Relaxed point defects in CuGe2As3 (Cc)

Each is one defect in a periodic cell, named by the atoms that it adds and removes. Nearby atoms may have rearranged, and its site needn't be the most stable one. Unless it was free, the lattice is the bulk crystal's, which may come from another functional.

One interstitial H atom (As24Cu8Ge16H, charge +1), loosely relaxed in r2SCAN:
49
Lattice="5.6881 -5.944 -6.4689 5.6881 5.944 -6.4689 7.9954 -5.944 6.4947" pbc="T T T"
Cu 10.245 -0.997 -9.715
Ge 13.659 -2.996 -9.632
As 9.194 -2.936 -8.938
As 12.454 -0.987 -8.871
As 9.189 0.867 -8.774
Cu 5.688 -4.956 -6.465
Cu 12.547 -4.948 -6.469
Ge 9.152 -3.045 -6.479
Ge 5.704 -0.995 -6.473
Ge 12.659 -0.978 -6.402
Cu 9.147 1.054 -6.43
Ge 5.676 3.011 -6.424
As 8.046 -0.951 -5.758
As 11.489 -3.035 -5.656
As 7.893 -4.982 -5.634
As 14.75 -4.966 -5.63
As 11.351 0.98 -5.615
As 8.03 2.939 -5.643
H 7.543 -1.802 -4.491
Cu 11.378 -6.945 -3.237
Ge 8.109 -4.982 -3.156
Ge 14.937 -4.974 -3.155
Ge 11.401 -3.036 -3.171
Cu 7.993 -1 -3.191
Ge 4.689 0.952 -3.186
Ge 4.53 -3.019 -3.14
Ge 11.527 0.976 -3.149
As 10.336 -8.863 -2.411
As 13.598 -6.944 -2.435
As 6.897 -2.95 -2.37
As 13.76 -2.921 -2.414
As 3.341 -0.986 -2.411
As 10.223 -1.007 -2.42
As 10.363 -5.054 -2.309
As 6.942 0.909 -2.337
Cu 10.266 -4.946 0.022
Ge 10.243 -8.886 0.077
Ge 6.834 -2.928 0.111
Ge 3.545 -0.983 0.057
Ge 10.367 -0.987 0.065
As 12.473 -4.949 0.844
As 9.2 -3.034 0.827
As 12.604 -9.006 0.856
As 9.222 -6.847 0.917
As 5.794 -0.887 0.905
As 12.62 -0.912 0.912
Cu 9.127 -6.942 3.251
Ge 9.12 -3.027 3.31
As 8.091 -5.055 4.167

One interstitial H atom (As24Cu8Ge16H, charge -1), loosely relaxed in r2SCAN:
49
Lattice="5.6881 -5.944 -6.4689 5.6881 5.944 -6.4689 7.9954 -5.944 6.4947" pbc="T T T"
Cu 10.166 -0.955 -9.71
Ge 13.566 -3.012 -9.595
As 9.17 -2.921 -8.921
As 12.343 -0.994 -8.811
As 9.181 0.955 -8.781
Cu 12.509 -4.949 -6.447
Ge 9.076 -2.91 -6.429
Ge 5.809 -0.97 -6.394
Ge 12.587 -0.948 -6.37
Cu 9.077 1.026 -6.431
Ge 5.646 3.024 -6.409
As 7.87 -4.918 -5.724
As 14.722 -4.943 -5.611
As 11.438 -3.021 -5.638
As 11.296 1.036 -5.614
As 7.991 2.942 -5.641
As 8.059 -0.895 -5.526
H 9.007 -6.838 -3.956
Ge 8.374 -5.482 -3.369
Cu 11.465 -6.968 -3.201
Cu 7.9 -1.116 -3.187
Ge 4.685 0.965 -3.153
Ge 14.933 -4.941 -3.139
Ge 4.599 -2.984 -3.144
Ge 11.365 -2.98 -3.143
Ge 11.474 1 -3.144
As 6.954 -3.143 -2.463
As 10.291 -8.84 -2.395
As 13.653 -6.935 -2.375
As 13.731 -2.897 -2.403
As 3.336 -0.989 -2.437
As 10.135 -0.966 -2.397
As 10.48 -5.03 -2.259
As 6.932 0.838 -2.314
Cu 13.639 -10.833 0
Ge 6.792 -2.908 -0.023
Ge 3.498 -0.953 0.032
Ge 10.218 -8.858 0.087
Cu 10.257 -4.917 0.058
Ge 10.357 -0.964 0.077
As 9.148 -3.004 0.81
As 12.583 -8.941 0.853
As 9.172 -6.824 0.916
As 12.472 -4.949 0.873
As 5.767 -0.908 0.914
As 12.617 -0.868 0.912
Cu 9.11 -6.929 3.257
Ge 9.12 -3.01 3.296
As 8.059 -5.027 4.143

One Cu vacancy (As24Cu7Ge16), relaxed in r2SCAN:
47
Lattice="5.6881 -5.9454 -6.4688 5.6881 5.9454 -6.4688 2.3065 23.7815 12.9627" pbc="T T T"
Ge 10.227 2.973 -9.67
As 9.223 0.927 -8.805
Ge 5.785 -1.029 -6.377
Ge 5.658 3 -6.371
Ge 9.203 5.004 -6.365
Ge 9.082 8.905 -6.394
As 8.048 2.922 -5.65
As 7.785 6.92 -5.677
Cu 4.567 4.98 -3.319
Ge 4.657 0.985 -3.15
Ge 8.091 6.93 -3.198
Cu 7.987 10.899 -3.226
As 3.337 -0.968 -2.387
As 3.495 3.056 -2.436
As 6.765 4.981 -2.406
As 6.904 8.969 -2.414
As 10.332 14.907 -2.382
As 6.936 12.808 -2.325
Cu 3.438 6.931 0.01
Cu 6.856 12.876 0.02
Cu 10.264 18.813 0.03
Ge 6.832 8.937 0.081
Ge 6.961 16.86 0.088
As 5.772 14.807 0.827
As 9.2 20.755 0.841
As 12.72 22.956 0.823
As 2.384 5.018 0.896
As 5.644 6.919 0.867
As 5.799 10.974 0.925
As 9.221 16.918 0.972
Ge 2.28 8.903 3.315
Cu 5.716 10.894 3.269
Ge 5.701 14.846 3.327
Cu 9.086 16.928 3.33
Ge 9.103 20.748 3.342
Ge 9.247 24.759 3.341
Ge 5.872 18.807 3.365
As 8.07 14.923 4.089
As 4.505 16.865 4.095
As 7.935 22.796 4.093
As 4.662 12.808 4.154
As 8.068 18.807 4.375
Ge 4.728 16.852 6.589
Ge 4.607 20.833 6.593
As 3.384 18.81 7.323
As 6.998 20.632 7.274
As 6.792 24.733 7.328
